Relaxed surfaces of Sr4Ru7P8 (P42/mmc)

Miller indices refer to the conventional cell with roughly a = 8.1 Å, c = 11.1 Å. A slab's termination, or an adsorbate's site, needn't be the most stable one. Unless it was free, the lattice is the bulk crystal's, which may come from another functional.

A (001) slab (16 P, 14 Ru and 8 Sr atoms), relaxed in r2SCAN:
38
Lattice="8.08 0 0 0 8.08 0 0 0 26.5048" pbc="T T F"
Sr 2.038 4.04 7.993
Sr 6.224 0 8.097
P 4.069 2.012 9.242
P 4.069 6.068 9.242
P 0.032 2.036 9.345
P 0.032 6.044 9.345
Ru 2.054 2.012 10.439
Ru 6.084 2.042 10.439
Ru 4.082 4.04 10.418
Ru 6.084 6.038 10.439
Ru 2.054 6.068 10.439
Ru 4.017 0 10.503
Ru 8.071 4.04 10.454
P 1.929 0 11.468
P 6.105 0 11.476
P 2.064 4.04 11.562
P 6.058 4.04 11.603
Sr 0 1.945 13.252
Sr 4.04 2.026 13.252
Sr 0 6.135 13.252
Sr 4.04 6.054 13.252
P 2.022 4.04 14.902
P 6.016 4.04 14.943
P 1.975 0 15.029
P 6.151 0 15.037
Ru 4.063 0 16.002
Ru 1.996 2.042 16.065
Ru 6.026 2.012 16.066
Ru 0.009 4.04 16.051
Ru 3.998 4.04 16.087
Ru 1.996 6.038 16.065
Ru 6.026 6.068 16.066
P 8.048 2.036 17.16
P 8.048 6.044 17.16
P 4.011 2.012 17.263
P 4.011 6.068 17.263
Sr 1.856 0 18.408
Sr 6.042 4.04 18.512

A (001) slab (16 P, 14 Ru and 8 Sr atoms), relaxed in r2SCAN with the first 15 atoms held:
38
Lattice="8.08 0 0 0 8.08 0 0 0 24.8655" pbc="T T F"
Ru 0 4.04 10.444
Ru 4.04 0 10.508
Ru 2.029 2.029 10.476
Ru 6.051 2.029 10.476
Ru 4.04 4.04 10.476
Ru 2.029 6.051 10.476
Ru 6.051 6.051 10.476
P 1.959 0 11.503
P 6.121 0 11.503
P 2.025 4.04 11.613
P 6.055 4.04 11.613
Sr 0 1.946 13.252
Sr 4.04 2.008 13.252
Sr 0 6.134 13.252
Sr 4.04 6.072 13.252
Sr 2.005 4.04 7.915
Sr 6.075 4.04 7.915
Sr 1.959 0 8.028
Sr 6.121 0 8.028
P 4.04 2.028 9.275
P 4.04 6.052 9.275
P 0 2.004 9.351
P 0 6.076 9.351
P 2.047 4.04 14.879
P 6.033 4.04 14.879
P 1.989 0 14.953
P 6.091 0 14.953
Ru 4.04 0 15.976
Ru 2.005 2.01 16.023
Ru 6.075 2.01 16.023
Ru 0 4.04 15.97
Ru 4.04 4.04 16.041
Ru 2.005 6.07 16.023
Ru 6.075 6.07 16.023
P 4.04 2.011 17.143
P 0 2.054 17.059
P 0 6.026 17.059
P 4.04 6.069 17.143
